Relaxed structures: amorphous SiO2/HfO2 with an oxide layer of 75% Ti and 25% Sc

Each slab has the added oxide between SiO2 below and HfO2 above. Learned potentials melted, quenched and relaxed it. DFT then relaxed only its middle, for up to 12 steps.

A slab (Hf24O111Sc2Si24Ti6), relaxed in r2SCAN:
167
Lattice="10.5 0 0 0 10.5 0 0 0 29" pbc="T T F"
O 3.287 2.171 5.322
O 3.533 9.895 5.267
O 1.272 0.677 5.356
O 3.229 7.18 5.616
O 9.991 2.781 5.71
O 2.45 4.68 5.833
Si 2.821 0.724 5.87
O 5.011 3.895 6.01
O 9.232 0.253 6.059
Si 0.002 1.269 6.117
O 7.404 2.807 6.166
Si 3.462 3.5 6.229
Si 3.416 8.642 6.297
Si 2.376 6.126 6.527
Si 8.826 3.444 6.637
O 8.62 5.064 6.736
O 0.836 6.633 6.689
Si 6.089 3.212 7.014
O 1.993 8.897 7.093
O 4.726 8.61 7.23
O 7.237 9.408 7.184
O 6.768 6.92 7.43
Si 8.752 9.887 7.358
O 3.221 0.674 7.476
O 9.786 8.64 7.531
Si 0.744 7.982 7.62
O 0.48 1.343 7.676
O 5.498 1.942 7.836
O 3.233 3.182 7.829
Si 6.188 8.374 7.848
Si 7.53 5.58 7.852
O 3.021 6.167 8.042
O 6.457 4.384 8.065
O 9.069 2.975 8.179
Si 3.953 1.817 8.378
O 8.807 0.345 8.677
Si 9.789 1.639 8.736
O 1.108 4.654 9.161
O 8.301 5.742 9.236
O 1.067 7.417 9.182
Si 1.99 6.016 9.318
O 5.992 8.499 9.426
O 3.908 1.774 9.976
O 10.494 2.262 10.067
O 3.346 9.062 10.129
Si 0.477 3.784 10.411
Si 4.898 8.964 10.523
Si 8.437 5.413 10.801
O 2.662 5.986 10.808
O 5.419 10.428 11.006
O 9.887 4.766 11.061
O 0.336 10.114 11.137
Si 4.804 1.375 11.268
Sc 1.797 8.883 11.315
O 7.428 4.332 11.418
O 8.274 6.861 11.44
O 1.613 3.682 11.547
O 5.934 2.376 11.732
O 5.042 7.921 11.744
O 8.226 9.457 12.006
O 8.535 1.892 12.063
Si 2.458 4.954 12.132
Ti 9.491 0.253 12.202
Si 7.35 2.965 12.29
O 3.794 1.309 12.588
Si 8.253 7.949 12.606
O 3.699 4.18 12.823
O 2.552 9.521 13.035
O 1.69 5.89 13.197
Si 5.402 8.056 13.307
O 6.956 7.738 13.538
O 9.592 7.732 13.477
Si 3.682 10.465 13.627
O 5.113 9.655 13.744
O 10.097 10.455 13.849
O 7.242 3.356 13.863
Ti 3.617 2.834 14.109
O 4.478 7.057 14.147
O 1.963 2.945 14.775
Ti 10.031 8.862 14.852
O 3.779 0.884 14.967
Ti 1.374 6.12 15.016
O 4.97 3.38 15.151
Si 6.599 3.283 15.358
O 0.924 7.813 15.404
O 0.074 4.931 15.571
Ti 0.502 3.197 15.937
O 6.847 1.783 16.006
O 9.726 1.99 16.001
O 2.831 5.683 16.008
Ti 4.434 7.463 15.964
O 8.721 8.85 15.992
O 5.844 8.536 16.068
Sc 5.512 10.463 16.069
O 3.284 8.765 16.197
O 7.169 4.384 16.395
Hf 8.339 1.595 17.55
O 1.476 3.261 17.563
O 6.973 10.379 17.644
O 4.371 0.233 17.789
O 4.354 6.85 17.812
O 9.539 6.907 17.829
O 1.78 0.073 17.89
O 4.058 3.48 17.935
Hf 8.202 5.336 17.943
O 7.04 7.019 17.863
O 9.491 10.488 17.89
O 9.199 3.506 17.954
O 1.835 7.07 18.041
Hf 8.232 8.688 18.002
Hf 2.897 5.281 18.075
Hf 2.82 8.828 18.208
Hf 2.875 1.754 18.27
O 6.693 1.977 19.015
Hf 5.708 0.068 19.326
O 6.691 5.059 19.304
Hf 0.291 0.041 19.407
Hf 0.129 3.463 19.404
Hf 5.437 3.502 19.416
O 1.402 5.093 19.434
Hf 0.306 6.986 19.388
Hf 5.66 7.013 19.357
O 6.71 8.802 19.572
O 1.474 1.833 19.689
O 1.387 8.816 19.688
O 4.2 8.782 19.722
O 9.414 1.72 19.813
O 4.159 5.305 19.814
O 9.39 5.262 19.831
O 9.394 8.707 19.778
O 4.197 1.718 19.862
O 5.303 0.006 21.477
O 0.056 3.498 21.494
O 5.304 3.504 21.478
O 0.056 7 21.495
O 5.305 7.005 21.474
O 0.054 10.497 21.491
O 2.776 0.001 21.673
O 8.028 0.01 21.684
O 2.778 3.504 21.676
O 8.03 3.506 21.683
O 2.775 7.003 21.671
O 8.032 7.008 21.683
Hf 3.895 1.753 21.959
Hf 9.146 1.756 21.978
Hf 3.894 5.255 21.958
Hf 9.147 5.256 21.979
Hf 3.894 8.753 21.956
Hf 9.146 8.759 21.977
Hf 1.314 -0.001 23.071
Hf 6.555 0.009 23.066
Hf 1.315 3.5 23.073
Hf 6.556 3.507 23.066
Hf 1.314 7.001 23.073
Hf 6.556 7.008 23.063
O 0.023 1.75 23.447
O 5.265 1.76 23.434
O 5.263 5.261 23.432
O 5.264 8.758 23.43
O 2.466 1.75 23.49
O 7.706 1.76 23.501
O 0.019 5.249 23.451
O 2.462 5.255 23.491
O 7.704 5.258 23.495
O 2.463 8.748 23.491
O 0.019 8.757 23.45
O 7.703 8.759 23.496

A slab (Hf24O111Sc2Si24Ti6), relaxed in r2SCAN:
167
Lattice="10.5 0 0 0 10.5 0 0 0 29" pbc="T T F"
O 6.418 1.572 5.462
O 6.151 4.342 5.488
O 4.098 6.416 5.463
O 1.29 6.825 5.507
O 8.534 3.008 5.635
O 9.166 7.465 5.607
O 7.341 9.453 5.769
O 0.769 2.7 6.034
Si 6.956 3.012 6.031
O 6.619 6.899 6.039
O 4.811 10.078 6.027
O 10.021 4.987 6.097
Si 5.498 5.743 6.095
Si 6.309 0.128 6.221
Si 10.364 6.546 6.237
Si 2.75 7.057 6.202
Si 7.791 7.989 6.322
Si 9.867 3.431 6.442
O 2.774 8.665 6.433
O 2.642 0.963 6.492
Si 3.431 10.082 6.856
Si 2.055 2.389 6.99
O 3.116 3.634 7.011
O 5.06 5.32 7.602
O 2.64 6.227 7.596
O 6.863 2.955 7.665
O 6.517 0.387 7.806
O 10.346 6.828 7.848
O 8.091 8.083 7.93
O 9.66 3.035 8.017
Si 3.524 4.917 7.955
O 1.585 2.335 8.548
O 3.594 10.123 8.462
Si 6.589 1.735 8.692
Si 9.029 7.041 8.769
O 8.13 5.674 8.943
Si 0.228 2.875 9.265
O 5.243 2.28 9.495
O 3.475 4.374 9.48
O 7.571 1.229 9.889
Si 3.676 9.309 9.864
O 5.901 4.799 9.986
O 0.469 4.233 10.136
O 5.203 8.702 10.143
Si 4.768 3.679 10.192
Si 7.454 4.957 10.179
O 9.584 7.58 10.192
O 10.082 1.815 10.335
O 8.221 3.594 10.342
O 2.634 8.172 10.306
Si 8.553 2.106 10.805
O 3.482 0.039 10.917
O 7.726 9.029 10.987
Si 6.203 8.861 11.409
O 7.679 5.787 11.534
Si 9.126 8.419 11.487
Si 0.696 4.687 11.7
O 4.599 3.597 11.8
O 0.837 6.269 11.882
O 10.174 9.61 11.86
Sc 2.187 7.621 12.137
O 5.811 10.227 12.193
O 2.038 3.978 12.251
Si 4.211 10.355 12.33
O 8.312 2.154 12.417
O 6.074 7.632 12.524
O 9.979 4.156 12.668
O 8.851 7.628 12.919
O 3.536 6.165 13.027
O 3.697 8.96 13.027
O 3.89 1.198 13.122
Ti 3.594 4.314 13.124
Ti 7.481 6.475 13.142
O 1.113 1.001 13.226
Si 0.158 10.152 13.327
Si 8.788 3.389 13.409
Si 2.512 1.395 13.94
O 7.706 4.554 13.925
O 1.161 8.99 13.856
Sc 4.621 7.51 14.183
O 9.444 10.429 14.349
O 2.693 2.898 14.444
O 4.92 4.134 14.649
O 9.076 2.678 14.827
O 6.445 6.558 14.839
O 2.838 0.417 15.204
O 5.548 8.962 15.254
Ti 8.603 1.067 15.548
O 2.662 7.611 15.46
O 2.454 5.002 15.615
O 6.854 0.789 15.652
Ti 1.948 9.275 15.651
Hf 6.533 4.644 15.771
Ti 3.473 3.514 16.104
Hf 4.931 0.129 16.212
Ti 1.887 6.304 16.601
O 0.469 9.294 16.611
Hf 6.575 7.912 16.75
O 4.674 2.022 16.868
O 7.577 6.055 17.007
O 4.897 7.006 17.01
O 4.856 4.49 17.139
O 3.232 9.585 17.119
O 9.361 1.312 17.223
O 2.29 2.858 17.27
O 7.25 3.293 17.312
O 0.271 6.076 17.414
O 8.29 9.138 17.725
O 5.716 9.671 17.773
O 2.64 6.037 18.256
Hf 5.42 2.957 18.519
Hf 10.28 9.561 18.458
Hf 8.451 2.328 18.674
Hf 4.666 6.128 18.739
O 1.206 0.48 18.947
O 6.68 1.361 18.998
Hf 7.914 5.918 19.01
O 6.592 7.544 18.995
O 1.231 8.279 19.053
Hf 2.884 9.526 19.064
Hf 2.104 2.429 19.174
O 6.208 4.812 19.249
Hf 7.127 9.773 19.185
Hf 0.854 6.039 19.326
O 3.853 3.826 19.525
O 1.058 4.067 19.524
O 8.957 4.187 19.488
O 8.98 0.413 19.587
O 3.765 0.844 19.563
O 9.404 7.312 19.573
O 3.951 7.835 19.634
O 2.555 2.418 21.217
O 7.804 2.418 21.22
O 2.555 5.92 21.217
O 7.804 5.919 21.219
O 2.555 9.418 21.216
O 7.805 9.416 21.219
O 5.084 2.417 21.415
O 10.332 2.415 21.419
O 5.084 5.916 21.414
O 10.332 5.915 21.417
O 5.083 9.418 21.413
O 10.333 9.415 21.416
Hf 3.972 0.668 21.701
Hf 9.222 0.663 21.704
Hf 3.971 4.168 21.7
Hf 9.22 4.164 21.705
Hf 3.971 7.667 21.699
Hf 9.22 7.664 21.704
Hf 1.308 2.414 22.804
Hf 6.557 2.416 22.805
Hf 1.308 5.914 22.804
Hf 6.557 5.916 22.804
Hf 1.309 9.413 22.803
Hf 6.556 9.416 22.803
O 0.163 0.663 23.229
O 2.605 0.666 23.173
O 5.412 0.667 23.226
O 7.854 0.665 23.177
O 0.163 4.165 23.232
O 2.603 4.167 23.172
O 5.412 4.168 23.228
O 7.853 4.168 23.178
O 0.164 7.664 23.229
O 2.604 7.667 23.175
O 5.413 7.667 23.226
O 7.854 7.667 23.179

A slab (Hf24O111Sc2Si24Ti6), relaxed in r2SCAN:
167
Lattice="10.5 0 0 0 10.5 0 0 0 29" pbc="T T F"
O 2.559 4.74 5.405
O 4.433 6.752 5.418
O 5.259 4.156 5.474
O 10.474 4.151 5.742
Si 4.066 5.213 5.852
O 2.59 8.597 5.851
O 5.133 9.379 5.914
O 5.955 1.586 5.959
O 10.284 9.016 6.129
O 7.864 3.404 6.152
Si 6.244 3.152 6.339
Si 4.122 8.143 6.257
Si 1.242 4.993 6.356
O 0.971 6.608 6.388
O 7.634 10.082 6.415
Si 6.064 0.06 6.573
Si 1.165 8.214 6.559
Si 9.262 3.897 6.816
Si 8.955 9.348 7.055
O 3.843 5.244 7.451
O 9.126 5.378 7.458
O 8.441 7.936 7.629
O 5.896 3.523 7.885
O 1.379 4.453 7.908
O 4.256 7.725 7.856
O 9.848 2.943 8.031
O 5.434 0.229 8.072
O 1.408 8.662 8.092
O 6.817 6.023 8.232
Si 8.358 6.497 8.308
O 9.446 10.3 8.269
Si 3.867 6.323 8.645
Si 6.134 4.733 8.946
Si 0.545 3.571 9.005
O 2.497 6.58 9.391
Si 1.366 7.738 9.455
Si 6.02 10.371 9.546
O 7.438 0.665 9.605
O 4.855 5.504 9.643
O 10.484 6.917 9.609
Si 8.931 0.051 9.769
O 1.645 2.853 9.919
O 6.377 8.786 9.908
O 10.178 4.468 10.05
O 8.245 6.682 10.017
O 7.022 4.117 10.148
O 8.903 9.086 10.446
O 4.885 0.406 10.536
Si 7.649 8.122 10.701
O 1.735 8.648 10.75
O 9.803 0.804 10.936
Si 9.871 5.84 10.853
Si 2.203 2.949 11.457
O 2.674 1.42 11.65
Si 7.22 4.565 11.703
O 3.365 4.035 11.804
Si 3.983 0.532 11.863
O 3.529 7.033 11.934
O 8.69 5.218 11.953
O 0.462 6.29 11.976
O 6.005 5.562 12.108
Si 2.592 8.342 12.1
O 7.554 0.518 12.219
O 7.548 7.905 12.26
Si 9.151 0.559 12.44
O 3.552 9.588 12.402
O 0.992 3.265 12.486
Ti 4.257 5.51 12.538
O 7.024 3.306 12.692
O 4.84 1.3 12.984
Ti 6.573 1.657 13.258
O 9.4 1.905 13.294
O 1.645 8.117 13.416
Si 0.712 6.73 13.531
O 9.48 9.895 13.557
Si 0.222 2.699 13.771
Ti 7.91 8.52 13.994
O 6.511 9.6 14.143
O 9.767 6.998 14.203
O 1.669 5.702 14.305
O 4.422 5.776 14.366
O 1.133 1.621 14.599
O 10.075 3.869 14.708
O 7.232 6.988 14.859
Sc 8.673 5.442 14.954
O 6.46 1.609 15.058
O 3.941 3.23 15.291
O 3.482 10.35 15.317
O 6.882 4.631 15.542
Sc 2.908 5.022 15.702
Ti 5.694 6.395 15.744
Hf 5.465 10.29 15.716
Hf 9.952 10.388 15.714
O 4.822 8.121 15.756
O 8.448 9.076 15.804
Hf 2.752 1.698 15.912
O 0.95 9.269 15.984
Hf 2.77 8.519 16.082
O 9.763 1.835 16.437
Hf 5.7 3.244 16.385
O 1.694 3.606 16.586
Ti 10.41 3.549 16.654
O 9.499 5.224 16.797
O 4.735 5.12 16.928
O 2.367 6.665 16.94
O 4.715 1.43 16.951
O 7.337 2.128 17.372
O 1.957 1.036 17.516
O 6.417 6.795 17.535
O 6.235 10.005 17.541
Hf 7.603 8.418 17.68
O 9.261 10.322 17.763
O 3.13 8.922 17.977
Ti 8.833 1.723 18.241
O 9.388 7.5 18.221
O 9.719 3.408 18.471
O 5.612 3.377 18.564
Hf 5.826 1.231 18.769
Hf 9.435 5.554 18.86
Hf 2.322 7.103 18.905
Hf 5.709 5.345 18.952
Hf 2.265 10.476 19.128
O 1.139 8.67 19.398
O 7.752 8.888 19.518
Hf 9.723 9.314 19.476
O 4.054 0.878 19.617
O 7.696 1.18 19.633
O 7.589 5.766 19.586
O 0.742 6.034 19.552
O 4.083 6.342 19.569
O 0.421 0.665 19.662
O 2.372 4.895 21.285
O 5.873 4.895 21.286
O 9.374 4.894 21.284
O 2.374 10.143 21.287
O 5.872 10.144 21.287
O 9.375 10.144 21.288
O 2.373 2.169 21.479
O 5.873 2.17 21.481
O 9.371 2.17 21.479
O 2.372 7.421 21.477
O 5.873 7.421 21.48
O 9.373 7.42 21.479
Hf 0.621 1.055 21.769
Hf 4.122 1.054 21.77
Hf 7.622 1.055 21.77
Hf 0.622 6.305 21.768
Hf 4.122 6.306 21.768
Hf 7.622 6.306 21.768
Hf 2.373 3.641 22.868
Hf 5.873 3.641 22.869
Hf 9.373 3.642 22.869
Hf 2.373 8.891 22.869
Hf 5.874 8.891 22.87
Hf 9.374 8.891 22.87
O 0.622 4.935 23.242
O 4.122 4.935 23.242
O 7.625 4.934 23.242
O 0.624 10.185 23.244
O 4.123 10.185 23.245
O 7.623 10.184 23.244
O 0.622 2.494 23.292
O 4.123 2.494 23.295
O 7.622 2.493 23.297
O 0.623 7.743 23.293
O 4.122 7.743 23.294
O 7.623 7.743 23.296

A slab (Hf24O111Sc2Si24Ti6), relaxed in r2SCAN:
167
Lattice="10.5 0 0 0 10.5 0 0 0 29" pbc="T T F"
O 8.712 0.802 5.368
O 3.571 0.845 5.535
O 0.924 1.578 5.482
O 3.072 6.178 5.524
O 9.361 3.34 5.61
O 2.744 3.464 5.624
O 8.337 8.736 5.809
O 6.132 10.405 5.766
Si 9.87 1.815 5.947
O 0.664 5.128 5.931
O 8.807 6.131 6.019
O 4.128 8.732 5.994
Si 2.43 1.911 6.052
Si 7.721 10.218 6.111
Si 2.249 4.91 6.172
Si 4.583 10.281 6.293
Si 9.651 4.77 6.354
Si 3.612 7.319 6.58
Si 8.448 7.494 6.85
O 4.711 6.505 7.458
O 7.008 7.413 7.544
O 9.931 1.533 7.551
O 2.352 7.602 7.59
O 2.51 1.845 7.679
O 7.852 10.403 7.724
O 2.392 4.998 7.797
O 4.439 0.126 7.896
O 9.295 4.494 7.926
O 9.434 7.773 8.127
O 7.606 2.42 8.22
O 6.715 4.896 8.308
Si 6.062 6.389 8.318
Si 8.604 1.15 8.405
Si 2.115 6.365 8.628
Si 3.667 1.329 8.697
Si 7.96 3.932 8.678
O 4.771 2.489 9.073
O 0.712 6.557 9.387
Si 10.315 7.925 9.453
O 0.645 9.281 9.682
O 3.253 6.666 9.786
O 6.014 6.613 9.922
O 2.856 0.836 10.005
O 8.989 1.031 9.968
O 8.588 3.679 10.185
Si 5.13 2.579 10.699
O 9.24 7.839 10.67
O 5.935 3.975 10.783
Sc 1.134 0.277 10.85
O 6.066 1.29 11.003
Si 9.048 2.332 10.96
Si 6.011 5.544 11.154
O 7.242 9.508 11.179
Si 3.273 6.531 11.39
O 0.058 2.171 11.576
O 2.127 5.38 11.584
Si 8.677 8.93 11.703
O 4.649 5.882 11.942
Si 6.126 10.444 11.897
O 4.035 2.555 11.958
O 7.379 5.742 12.014
O 4.616 9.869 12.066
O 9.806 9.972 12.228
O 3.063 7.866 12.298
O 8.242 2.24 12.369
O 1.909 10.149 12.692
Si 3.317 9.367 12.892
O 8.35 8.089 13.052
Ti 1.573 4.848 13.171
O 10.434 4.176 13.311
Si 7.621 6.689 13.293
O 6.637 0.11 13.422
Ti 9.746 2.538 13.42
Si 4.068 2.789 13.575
O 1.256 6.502 13.8
O 5.631 3.175 13.885
O 2.949 3.895 13.949
O 6.169 6.965 13.878
Sc 0.087 9.911 14.133
O 0.099 1.351 14.404
O 8.593 6.061 14.443
O 3.574 9.558 14.564
O 3.809 1.583 14.669
O 8.473 3.431 14.941
Ti 7.144 10.108 15.066
O 3.53 6.893 15.227
O 8.868 9.88 15.182
Ti 6.702 3.237 15.304
Ti 1.76 6.794 15.475
Si 3.421 0.327 15.624
Hf 5.401 7.002 15.64
O 0.931 8.41 15.731
O 6.043 4.903 15.848
Ti 9.109 5.053 15.772
O 6.61 1.326 15.864
O 0.457 5.245 15.95
O 6.243 8.792 15.925
O 1.957 0.47 16.327
O 4.357 0.209 17.076
O 8.07 5.73 17.195
O 7.256 3.138 17.5
O 10 3.199 17.523
O 2.151 6.599 17.485
O 2.019 3.239 17.613
Hf 0.85 1.532 17.733
O 4.798 3.175 17.669
O 5.054 6.566 17.667
O 10.205 10.214 17.695
Hf 5.989 1.54 17.768
Hf 0.733 8.435 17.775
O 10.211 6.75 17.87
Hf 6.148 4.84 17.967
Hf 0.885 4.924 18.003
O 2.392 8.685 18.827
O 7.588 1.129 18.903
O 7.737 8.418 18.854
Hf 3.599 6.734 19.049
O 2.343 1.23 19.09
Hf 8.712 3.104 19.078
Hf 3.382 3.191 19.122
Hf 8.654 6.655 19.092
Hf 3.713 10.146 19.118
Hf 8.801 10.045 19.173
O 2.365 4.983 19.406
O 7.517 4.897 19.467
O 4.902 1.347 19.558
O 10.127 1.522 19.555
O 10.065 4.801 19.569
O 4.806 4.895 19.579
O 4.753 8.454 19.62
O 10.169 8.475 19.646
O 3.675 3.151 21.227
O 8.929 3.169 21.227
O 3.68 6.64 21.233
O 8.932 6.668 21.225
O 3.674 10.163 21.236
O 8.927 10.158 21.235
O 0.952 3.162 21.429
O 6.204 3.16 21.415
O 0.959 6.663 21.425
O 6.205 6.656 21.416
O 0.953 10.159 21.441
O 6.199 10.161 21.43
Hf 5.083 1.411 21.717
Hf 10.34 1.412 21.719
Hf 5.084 4.906 21.711
Hf 10.34 4.915 21.712
Hf 5.091 8.406 21.714
Hf 10.34 8.409 21.724
Hf 2.424 3.158 22.816
Hf 7.668 3.164 22.807
Hf 2.423 6.654 22.818
Hf 7.673 6.66 22.807
Hf 2.424 10.158 22.825
Hf 7.671 10.162 22.815
O 1.273 1.412 23.249
O 3.714 1.411 23.193
O 6.521 1.417 23.24
O 8.96 1.418 23.181
O 1.27 4.912 23.245
O 3.713 4.897 23.187
O 6.519 4.911 23.236
O 8.96 4.919 23.178
O 3.715 8.402 23.181
O 6.524 8.408 23.239
O 8.963 8.411 23.191
O 1.275 8.404 23.255

A slab (Hf24O111Sc2Si24Ti6), relaxed in r2SCAN:
167
Lattice="10.5 0 0 0 10.5 0 0 0 29" pbc="T T F"
O 4.519 5.859 5.293
O 6.736 7.377 5.432
O 4.384 8.617 5.394
O 4.951 3.143 5.627
O 5.227 0.574 5.829
O 8.844 5.83 5.77
Si 5.155 7.275 5.816
O 8.979 3.137 5.969
O 2.621 10.382 6.082
O 0.638 4.596 6.226
Si 4.517 4.554 6.284
Si 4.161 9.939 6.301
Si 8.043 7.101 6.367
O 9.036 8.365 6.429
O 8.569 0.456 6.475
O 1.422 2.11 6.537
Si 9.541 4.578 6.486
Si 5.426 1.963 6.644
Si 8.461 1.982 6.991
O 3.075 4.313 6.977
Si 1.598 0.597 7.117
Si 1.624 3.633 7.091
O 6.899 2.22 7.21
Si 9.264 9.726 7.265
O 0.322 10.137 7.31
O 5.689 4.797 7.391
O 5.017 7.252 7.442
O 7.51 6.721 7.864
O 4.37 9.854 7.941
O 4.508 1.939 7.998
O 9.303 4.631 8.119
Si 6.006 6.187 8.163
O 9.339 2.092 8.372
O 2.257 0.732 8.596
O 1.1 3.578 8.644
O 8.564 9.489 8.732
Si 3.866 0.668 8.782
Si 10.008 3.449 9.004
O 5.809 5.867 9.693
Si 8.848 9.455 10.321
O 4.012 0.294 10.359
O 10.228 8.664 10.502
O 10.012 3.903 10.554
O 2.296 8.617 10.838
O 9.108 0.43 10.952
O 5.005 8.475 10.97
O 7.632 8.662 11.038
Si 5.609 5.324 11.183
O 0.536 6.403 11.192
Si 3.707 9.416 11.199
O 4.005 5.182 11.411
Si 0.866 8.003 11.398
O 6.254 3.883 11.498
Si 0.149 4.906 11.672
Si 6.334 8.115 11.834
O 6.314 6.492 12.068
Si 9.163 1.113 12.425
O 1.62 4.392 12.357
O 7.902 2.087 12.481
Si 2.989 5.314 12.643
O 0.009 1.966 12.821
O 3.616 9.676 12.805
Si 6.725 3.115 12.867
O 9.707 4.669 12.94
O 2.669 6.869 12.889
O 0.692 8.489 12.994
O 6.314 8.686 13.346
O 9.072 10.362 13.495
O 5.584 2.274 13.626
Ti 2.528 8.541 13.735
O 7.247 4.275 13.864
Ti 0.459 3.346 13.998
O 3.632 4.721 13.993
O 8.266 6.809 14.532
Ti 10.34 9.648 14.603
O 1.583 10.216 14.583
Ti 8.647 5.041 14.729
Ti 6.672 7.629 14.806
O 1.705 2.587 15.028
O 0.357 5.235 15.048
O 9.484 2.985 15.105
O 5.351 6.383 15.201
Si 4.327 5.169 15.385
O 2.788 7.91 15.362
Sc 5.429 1.89 15.492
O 3.744 0.858 15.818
O 10.044 0.587 15.897
Ti 2.035 0.991 15.899
O 0.034 8.343 15.941
Si 8.998 1.826 16.15
O 4.963 3.829 16.081
Hf 1.358 6.55 16.107
O 6.936 8.759 16.135
O 7.372 1.825 16.164
O 7.958 4.708 16.375
O 3.126 5.386 16.504
O 1.861 10.484 17.584
O 9.179 2.354 17.728
Hf 7.107 3.595 17.782
O 0.751 5.633 17.768
O 5.287 2.312 17.862
O 1.916 2.749 17.909
O 1.815 7.9 17.907
O 5.303 10.174 17.942
O 8.676 10.194 17.92
Hf 3.768 3.755 18.036
O 5.105 7.71 17.959
O 8.826 7.7 17.986
Hf 10.41 9.058 18.019
Hf 7.01 8.926 18.131
Hf 3.546 9.116 18.209
Sc 10.446 3.92 18.535
O 5.674 4.812 18.526
O 8.48 4.65 18.867
O 3.318 5.299 19.297
Hf 1.81 1.289 19.389
O 0.135 0.023 19.476
Hf 8.785 1.042 19.469
Hf 5.354 1.066 19.457
Hf 8.944 6.435 19.518
Hf 1.673 6.486 19.46
Hf 5.098 6.467 19.455
O 3.461 0.019 19.645
O 7.14 2.434 19.717
O 7.005 7.441 19.813
O 0.053 7.874 19.843
O 7.054 10.364 19.769
O 3.632 2.573 19.864
O 3.479 7.828 19.909
O 0.07 2.482 19.959
O 0.138 5.272 20.062
O 1.81 1.387 21.583
O 5.302 1.385 21.584
O 8.796 1.385 21.585
O 1.806 6.644 21.558
O 5.299 6.639 21.562
O 8.798 6.64 21.559
O 1.806 3.914 21.768
O 5.301 3.912 21.778
O 8.802 3.911 21.773
O 1.808 9.171 21.756
O 5.311 9.168 21.759
O 8.806 9.169 21.757
Hf 0.057 8.054 22.036
Hf 3.558 8.051 22.038
Hf 7.056 8.05 22.041
Hf 0.054 2.799 22.066
Hf 3.553 2.796 22.07
Hf 7.051 2.798 22.071
Hf 1.805 5.392 23.147
Hf 8.803 5.392 23.149
Hf 1.809 0.13 23.16
Hf 5.309 0.13 23.163
Hf 8.806 0.129 23.162
Hf 5.302 5.392 23.154
O 0.056 1.425 23.535
O 3.555 1.424 23.544
O 7.051 1.426 23.546
O 0.053 6.684 23.508
O 3.551 6.684 23.515
O 7.051 6.684 23.517
O 0.056 4.244 23.583
O 3.55 4.242 23.59
O 7.054 4.244 23.589
O 0.058 9.482 23.574
O 3.559 9.48 23.574
O 7.06 9.481 23.58
